Relaxed surfaces of In2AsS (P4/mmm)

Miller indices refer to the conventional cell with roughly a = 4.0 Å, c = 5.6 Å. A slab's termination, or an adsorbate's site, needn't be the most stable one. Unless it was free, the lattice is the bulk crystal's, which may come from another functional.

A (110) slab with CO added as an adsorbate (As3CIn6OS3), relaxed in RPBE with the first 8 atoms held:
14
Lattice="5.7085 0 0 0 5.7786 0 0 0 20.1186" pbc="T T F"
In 0 0 6
As 2.854 0 5.955
S 0 2.889 5.981
In 2.854 2.889 5.998
S 0 0 8.809
In 2.854 0 8.809
In 0 2.889 8.809
As 2.854 2.889 8.809
S 0.001 2.893 11.616
In 2.859 2.888 11.605
In 5.707 5.766 11.584
As 2.854 0.001 11.688
C 2.146 2.304 15.864
O 1.462 1.681 16.531
